Relaxed crystal structures

Na2Ni3(PO4)2(OH)2 (C2/m), relaxed in r2SCAN:
{"group": "C2/m", "cell": {"a": 14.219, "b": 5.647, "c": 4.938, "beta": 103.89}, "sites": [["Na", "4i", 0.2323, 0, 0.2859], ["Ni", "2a", 0, 0, 0], ["Ni", "4h", 0, 0.2684, 0.5], ["H", "4i", 0.1423, 0, 0.7513], ["P", "4i", 0.3741, 0, 0.9026], ["O", "4i", 0.0718, 0, 0.7109], ["O", "4i", 0.2637, 0, 0.8039], ["O", "4i", 0.4037, 0, 0.2269], ["O", "8j", 0.0878, 0.2737, 0.2177]]}

MnPO4·H2O (C2/c), relaxed in r2SCAN:
{"group": "C2/c", "cell": {"a": 6.861, "b": 7.562, "c": 7.993, "beta": 120.9}, "sites": [["Mn", "4b", 0, 0.5, 0], ["P", "4e", 0, 0.173, 0.25], ["O", "8f", 0.1908, 0.056, 0.4025], ["O", "8f", 0.1008, 0.2895, 0.154], ["O", "4e", 0, 0.6501, 0.25], ["H", "8f", 0.1348, 0.7264, 0.2967]]}

MnPO4 (C2/c), relaxed in r2SCAN:
{"group": "C2/c", "cell": {"a": 5.284, "b": 7.705, "c": 6.51, "beta": 95.9}, "sites": [["Mn", "4a", 0, 0, 0], ["P", "4e", 0, 0.3461, 0.25], ["O", "8f", 0.0033, 0.2381, 0.0544], ["O", "8f", 0.2599, -0.0358, 0.2315]]}

MgMnO(PO4) (C2/c), relaxed in r2SCAN:
{"group": "C2/c", "cell": {"a": 7.398, "b": 7.797, "c": 6.959, "beta": 120.34}, "sites": [["Mn", "4b", 0, 0.5, 0], ["Mg", "4c", 0.25, 0.25, 0], ["P", "4e", 0, 0.1163, 0.25], ["O", "8f", 0.1906, -0.0054, 0.3673], ["O", "8f", 0.0308, 0.2308, 0.0906], ["O", "4e", 0, 0.6019, 0.25]]}

NiMnO(PO4) (C2/c), relaxed in r2SCAN:
{"group": "C2/c", "cell": {"a": 7.375, "b": 7.754, "c": 6.942, "beta": 120.57}, "sites": [["Mn", "4b", 0, 0.5, 0], ["Ni", "4c", 0.25, 0.25, 0], ["P", "4e", 0, 0.114, 0.25], ["O", "8f", 0.1922, -0.0078, 0.3652], ["O", "8f", 0.0275, 0.2293, 0.0883], ["O", "4e", 0, 0.6049, 0.25]]}

NaMnO(PO4) (C2/c), relaxed in r2SCAN:
{"group": "C2/c", "cell": {"a": 6.436, "b": 8.346, "c": 6.8, "beta": 115.01}, "sites": [["Mn", "4b", 0, 0.5, 0], ["Na", "4e", 0, 0.8306, 0.25], ["P", "4e", 0, 0.1842, 0.25], ["O", "8f", 0.1855, 0.0722, 0.4092], ["O", "8f", 0.1, 0.2884, 0.1227], ["O", "4e", 0, 0.5667, 0.25]]}

LiMnO(PO4) (C2/c), relaxed in r2SCAN:
{"group": "C2/c", "cell": {"a": 7.195, "b": 7.367, "c": 6.935, "beta": 120.27}, "sites": [["Mn", "4b", 0, 0.5, 0], ["Li", "4c", 0.25, 0.25, 0], ["P", "4e", 0, 0.1317, 0.25], ["O", "8f", 0.1932, 0.003, 0.3615], ["O", "8f", 0.0224, 0.2512, 0.0811], ["O", "4e", 0, 0.583, 0.25]]}

MnPO4 (Cmcm), relaxed in r2SCAN:
{"group": "Cmcm", "cell": {"a": 5.259, "b": 7.677, "c": 6.407}, "sites": [["Mn", "4a", 0, 0, 0], ["P", "4c", 0, 0.3473, 0.25], ["O", "8f", 0, 0.2374, 0.0514], ["O", "8g", 0.2412, 0.4639, 0.25]]}

NiPO4 (C2/c), relaxed in r2SCAN:
{"group": "C2/c", "cell": {"a": 5.174, "b": 7.568, "c": 6.099, "beta": 93.11}, "sites": [["Ni", "4a", 0, 0, 0], ["P", "4e", 0, 0.3479, 0.25], ["O", "8f", 0.0013, 0.2416, 0.0392], ["O", "8f", 0.2557, -0.0288, 0.2415]]}

PdPO4 (C2/c), relaxed in r2SCAN:
{"group": "C2/c", "cell": {"a": 5.279, "b": 7.797, "c": 6.661, "beta": 94.02}, "sites": [["Pd", "4a", 0, 0, 0], ["P", "4e", 0, 0.3492, 0.25], ["O", "8f", 0.0022, 0.251, 0.0535], ["O", "8f", 0.2595, -0.0309, 0.2391]]}

VPO4·H2O (C2/c), relaxed in r2SCAN:
{"group": "C2/c", "cell": {"a": 6.661, "b": 7.867, "c": 7.559, "beta": 118.12}, "sites": [["V", "4b", 0, 0.5, 0], ["P", "4e", 0, 0.1701, 0.25], ["O", "8f", 0.1858, 0.0586, 0.4085], ["O", "8f", 0.1085, 0.2824, 0.1499], ["O", "4e", 0, 0.632, 0.25], ["H", "8f", 0.1386, 0.7066, 0.2991]]}

NiVO(PO4) (C2/c), relaxed in r2SCAN:
{"group": "C2/c", "cell": {"a": 7.474, "b": 7.596, "c": 7.119, "beta": 121.03}, "sites": [["V", "4b", 0, 0.5, 0], ["Ni", "4c", 0.25, 0.25, 0], ["P", "4e", 0, 0.1217, 0.25], ["O", "8f", 0.1905, -0.0009, 0.3696], ["O", "8f", 0.0354, 0.2392, 0.0973], ["O", "4e", 0, 0.6111, 0.25]]}

MnVO(PO4) (C2/c), relaxed in r2SCAN:
{"group": "C2/c", "cell": {"a": 7.579, "b": 7.748, "c": 7.229, "beta": 121.5}, "sites": [["V", "4b", 0, 0.5, 0], ["Mn", "4c", 0.25, 0.25, 0], ["P", "4e", 0, 0.129, 0.25], ["O", "8f", 0.1892, 0.0082, 0.3611], ["O", "8f", 0.0218, 0.2435, 0.0898], ["O", "4e", 0, 0.5957, 0.25]]}

MgVO(PO4) (C2/c), relaxed in r2SCAN:
{"group": "C2/c", "cell": {"a": 7.499, "b": 7.623, "c": 7.132, "beta": 120.83}, "sites": [["V", "4b", 0, 0.5, 0], ["Mg", "4c", 0.25, 0.25, 0], ["P", "4e", 0, 0.1238, 0.25], ["O", "8f", 0.1888, 0.0013, 0.3717], ["O", "8f", 0.0385, 0.2408, 0.0995], ["O", "4e", 0, 0.6056, 0.25]]}

LiMn(PO4)(OH) (P-1), relaxed in r2SCAN:
{"group": "P-1", "cell": {"a": 5.115, "b": 5.461, "c": 7.13, "alpha": 106.21, "beta": 108.13, "gamma": 101.43}, "sites": [["Mn", "1a", 0, 0, 0], ["Mn", "1b", 0, 0, 0.5], ["P", "2i", 0.3285, 0.6246, 0.2651], ["O", "2i", 0.6448, 0.7475, 0.4336], ["O", "2i", 0.1227, 0.6413, 0.381], ["O", "2i", 0.3139, 0.3278, 0.1615], ["O", "2i", 0.2845, 0.7668, 0.1076], ["O", "2i", 0.8461, 0.0376, 0.2233], ["Li", "2i", 0.751, 0.385, 0.3221], ["H", "2i", 0.6426, 0.9186, 0.1532]]}
